Relaxed structures: Ti2ZnGa3

A uniaxial stress strained Ti2ZnGa3 along [100]. Positive strain is tensile. Indices refer to the conventional cell of the ordered crystal (Cmmm). The atoms and the rest of the lattice relaxed, so that the only stress is the imposed one.

Ti2ZnGa3 (Cmmm), relaxed in PBEsol:
{"group": "Cmmm", "cell": {"a": 3.772, "b": 12.034, "c": 3.939}, "sites": [["Ga", "2a", 0, 0, 0], ["Ga", "4j", 0, 0.1728, 0.5], ["Ti", "4i", 0, 0.3419, 0], ["Zn", "2c", 0, 0.5, 0.5]]}

Ti2ZnGa3 (Cmmm), relaxed in HSE06:
{"group": "Cmmm", "cell": {"a": 3.791, "b": 12.106, "c": 3.998}, "sites": [["Ga", "2a", 0, 0, 0], ["Ga", "4j", 0, 0.1731, 0.5], ["Ti", "4i", 0, 0.3408, 0], ["Zn", "2c", 0, 0.5, 0.5]]}

Ti2ZnGa3 (Cmmm), relaxed in HISS:
{"group": "Cmmm", "cell": {"a": 3.765, "b": 12.009, "c": 3.996}, "sites": [["Ga", "2a", 0, 0, 0], ["Ga", "4j", 0, 0.173, 0.5], ["Ti", "4i", 0, 0.3406, 0], ["Zn", "2c", 0, 0.5, 0.5]]}

Ti2ZnGa3 (Cmmm), -0.5% uniaxial strain along [100], relaxed in r2SCAN:
{"group": "Cmmm", "cell": {"a": 3.774, "b": 12.107, "c": 3.975}, "sites": [["Ga", "2a", 0, 0, 0], ["Ga", "4j", 0, 0.173, 0.5], ["Ti", "4i", 0, 0.342, 0], ["Zn", "2c", 0, 0.5, 0.5]]}

Ti2ZnGa3 (Cmmm), -0.5% uniaxial strain along [100], relaxed in PBEsol:
{"group": "Cmmm", "cell": {"a": 3.753, "b": 12.046, "c": 3.946}, "sites": [["Ga", "2a", 0, 0, 0], ["Ga", "4j", 0, 0.1727, 0.5], ["Ti", "4i", 0, 0.3418, 0], ["Zn", "2c", 0, 0.5, 0.5]]}

Ti2ZnGa3 (Cmmm), -0.5% uniaxial strain along [100], relaxed in HSE06:
{"group": "Cmmm", "cell": {"a": 3.77, "b": 12.118, "c": 4.005}, "sites": [["Ga", "2a", 0, 0, 0], ["Ga", "4j", 0, 0.1731, 0.5], ["Ti", "4i", 0, 0.3407, 0], ["Zn", "2c", 0, 0.5, 0.5]]}

Ti2ZnGa3 (Cmmm), -0.5% uniaxial strain along [100], relaxed in HISS:
{"group": "Cmmm", "cell": {"a": 3.747, "b": 12.021, "c": 4.003}, "sites": [["Ga", "2a", 0, 0, 0], ["Ga", "4j", 0, 0.173, 0.5], ["Ti", "4i", 0, 0.3406, 0], ["Zn", "2c", 0, 0.5, 0.5]]}

Ti2ZnGa3 (Cmmm), -1% uniaxial strain along [100], relaxed in r2SCAN:
{"group": "Cmmm", "cell": {"a": 3.755, "b": 12.119, "c": 3.982}, "sites": [["Ga", "2a", 0, 0, 0], ["Ga", "4j", 0, 0.173, 0.5], ["Ti", "4i", 0, 0.3419, 0], ["Zn", "2c", 0, 0.5, 0.5]]}

Ti2ZnGa3 (Cmmm), -1% uniaxial strain along [100], relaxed in PBEsol:
{"group": "Cmmm", "cell": {"a": 3.734, "b": 12.057, "c": 3.954}, "sites": [["Ga", "2a", 0, 0, 0], ["Ga", "4j", 0, 0.1727, 0.5], ["Ti", "4i", 0, 0.3417, 0], ["Zn", "2c", 0, 0.5, 0.5]]}

Ti2ZnGa3 (Cmmm), -1% uniaxial strain along [100], relaxed in HSE06:
{"group": "Cmmm", "cell": {"a": 3.752, "b": 12.131, "c": 4.012}, "sites": [["Ga", "2a", 0, 0, 0], ["Ga", "4j", 0, 0.1731, 0.5], ["Ti", "4i", 0, 0.3407, 0], ["Zn", "2c", 0, 0.5, 0.5]]}

Ti2ZnGa3 (Cmmm), -1% uniaxial strain along [100], relaxed in HISS:
{"group": "Cmmm", "cell": {"a": 3.728, "b": 12.035, "c": 4.009}, "sites": [["Ga", "2a", 0, 0, 0], ["Ga", "4j", 0, 0.173, 0.5], ["Ti", "4i", 0, 0.3406, 0], ["Zn", "2c", 0, 0.5, 0.5]]}

Ti2ZnGa3 (Cmmm), -1.5% uniaxial strain along [100], relaxed in r2SCAN:
{"group": "Cmmm", "cell": {"a": 3.736, "b": 12.131, "c": 3.99}, "sites": [["Ga", "2a", 0, 0, 0], ["Ga", "4j", 0, 0.173, 0.5], ["Ti", "4i", 0, 0.3419, 0], ["Zn", "2c", 0, 0.5, 0.5]]}

Ti2ZnGa3 (Cmmm), -1.5% uniaxial strain along [100], relaxed in PBEsol:
{"group": "Cmmm", "cell": {"a": 3.715, "b": 12.07, "c": 3.962}, "sites": [["Ga", "2a", 0, 0, 0], ["Ga", "4j", 0, 0.1727, 0.5], ["Ti", "4i", 0, 0.3416, 0], ["Zn", "2c", 0, 0.5, 0.5]]}

Ti2ZnGa3 (Cmmm), -1.5% uniaxial strain along [100], relaxed in HSE06:
{"group": "Cmmm", "cell": {"a": 3.733, "b": 12.144, "c": 4.02}, "sites": [["Ga", "2a", 0, 0, 0], ["Ga", "4j", 0, 0.1731, 0.5], ["Ti", "4i", 0, 0.3406, 0], ["Zn", "2c", 0, 0.5, 0.5]]}

Ti2ZnGa3 (Cmmm), -1.5% uniaxial strain along [100], relaxed in HISS:
{"group": "Cmmm", "cell": {"a": 3.709, "b": 12.049, "c": 4.016}, "sites": [["Ga", "2a", 0, 0, 0], ["Ga", "4j", 0, 0.173, 0.5], ["Ti", "4i", 0, 0.3406, 0], ["Zn", "2c", 0, 0.5, 0.5]]}

Ti2ZnGa3 (Cmmm), -1.5% uniaxial strain along [100], other dimensions held, relaxed in r2SCAN:
{"group": "Cmmm", "cell": {"a": 3.736, "b": 12.095, "c": 3.968}, "sites": [["Ga", "2a", 0, 0, 0], ["Ga", "4j", 0, 0.1728, 0.5], ["Ti", "4i", 0, 0.3419, 0], ["Zn", "2c", 0, 0.5, 0.5]]}

Ti2ZnGa3 (Cmmm), -1.5% uniaxial strain along [100], other dimensions held, relaxed in PBEsol:
{"group": "Cmmm", "cell": {"a": 3.715, "b": 12.034, "c": 3.939}, "sites": [["Ga", "2a", 0, 0, 0], ["Ga", "4j", 0, 0.1725, 0.5], ["Ti", "4i", 0, 0.3416, 0], ["Zn", "2c", 0, 0.5, 0.5]]}

Ti2ZnGa3 (Cmmm), -1.5% uniaxial strain along [100], other dimensions held, relaxed in HSE06:
{"group": "Cmmm", "cell": {"a": 3.733, "b": 12.108, "c": 3.998}, "sites": [["Ga", "2a", 0, 0, 0], ["Ga", "4j", 0, 0.1729, 0.5], ["Ti", "4i", 0, 0.3406, 0], ["Zn", "2c", 0, 0.5, 0.5]]}

Ti2ZnGa3 (Cmmm), -1.5% uniaxial strain along [100], other dimensions held, relaxed in HISS:
{"group": "Cmmm", "cell": {"a": 3.709, "b": 12.008, "c": 3.996}, "sites": [["Ga", "2a", 0, 0, 0], ["Ga", "4j", 0, 0.1729, 0.5], ["Ti", "4i", 0, 0.3406, 0], ["Zn", "2c", 0, 0.5, 0.5]]}
